Relaxed point defects in CuSc4S2 (P63/mmc)

Each is one defect in a periodic cell, named by the atoms that it adds and removes. Nearby atoms may have rearranged, and its site needn't be the most stable one. Unless it was free, the lattice is the bulk crystal's, which may come from another functional.

One Cu vacancy (Cu13S28Sc56), relaxed in r2SCAN:
97
Lattice="7.0875 6.138 0 1.7719 -9.207 0 -3.5438 12.2759 -24.9511" pbc="T T T"
Sc -1.781 5.13 -23.584
Sc -0.032 8.185 -23.608
Sc 3.537 8.219 -23.612
Sc 1.783 11.185 -23.61
Sc -1.725 11.265 -23.61
Sc -0.053 14.339 -23.617
Sc 3.613 14.314 -23.619
S 1.781 13.281 -22.175
S 1.742 7.201 -22.072
S 3.572 16.384 -22.111
S -0.033 4.092 -22.022
S -1.739 7.145 -21.976
S 0.011 10.194 -22.015
S 3.568 10.24 -21.98
Sc 3.538 6.131 -20.694
Sc 0.016 12.29 -20.564
Sc 3.484 12.328 -20.456
Sc 0.141 6.072 -20.41
Sc 5.306 9.135 -20.446
Sc -1.818 9.239 -20.436
Sc 1.818 9.222 -20.424
Cu 0.13 2.146 -18.714
Cu 2.189 5.024 -18.714
Cu 5.047 5.246 -18.714
Cu -1.662 7.089 -18.714
Cu 3.572 7.869 -18.714
Cu 1.643 11.34 -18.714
Sc -0.048 0.03 -16.991
Sc 0.138 6.068 -17.018
Sc 5.304 9.132 -16.981
Sc 1.816 9.219 -17.006
Sc 3.483 12.327 -16.972
Sc 1.787 3.081 -16.864
Sc 3.536 6.129 -16.733
S -1.74 7.142 -15.452
S 1.781 0.984 -15.413
S -0.035 4.089 -15.406
S 1.739 7.198 -15.357
S 3.566 10.237 -15.449
S 3.551 4.071 -15.253
S 5.342 7.175 -15.315
Sc 3.554 1.975 -13.818
Sc 0.046 2.055 -13.817
Sc 1.718 5.129 -13.811
Sc 5.383 5.104 -13.809
Sc -0.033 8.183 -13.819
Sc 3.534 8.215 -13.816
Sc 5.304 11.265 -13.844
Sc 0.004 -2.051 -11.192
Sc 1.776 1.029 -11.186
Sc 5.324 1.027 -11.195
Sc 0.001 4.093 -11.193
Sc 3.547 4.093 -11.172
Sc 1.786 7.165 -11.189
Sc 5.318 7.162 -11.182
S 1.778 -1.022 -9.628
S 0.003 2.048 -9.619
S 3.551 2.048 -9.618
S 7.092 2.047 -9.62
S 1.776 5.117 -9.621
S 5.321 5.117 -9.617
S 3.551 8.188 -9.616
Sc 1.778 -3.066 -8.042
Sc 0.01 0.001 -8.036
Sc 3.546 0 -8.04
Sc 1.777 3.069 -8.035
Sc 5.323 3.071 -8.033
Sc 3.547 6.141 -8.032
Sc 5.322 9.211 -8.032
Cu 1.784 -5.106 -6.239
Cu 3.542 -2.043 -6.238
Cu 1.782 1.027 -6.238
Cu 5.313 1.021 -6.239
Cu 3.543 4.093 -6.238
Cu 7.102 4.093 -6.239
Cu 5.321 7.159 -6.238
Sc 1.781 -3.067 -4.436
Sc 5.317 -3.068 -4.441
Sc 0.007 0.003 -4.443
Sc 3.547 -0.001 -4.441
Sc 7.095 0.002 -4.446
Sc 1.776 3.07 -4.436
Sc 5.321 3.071 -4.447
S 1.776 -7.161 -2.857
S 3.55 -4.092 -2.85
S 1.774 -1.021 -2.855
S 5.323 -1.022 -2.859
S 3.547 2.048 -2.858
S 7.091 2.047 -2.86
S 5.321 5.118 -2.862
Sc 1.776 -5.12 -1.285
Sc 5.329 -5.112 -1.288
Sc 3.548 -2.042 -1.29
Sc 7.095 -2.043 -1.282
Sc 1.773 1.024 -1.283
Sc 5.317 1.024 -1.306
Sc 7.088 4.092 -1.295
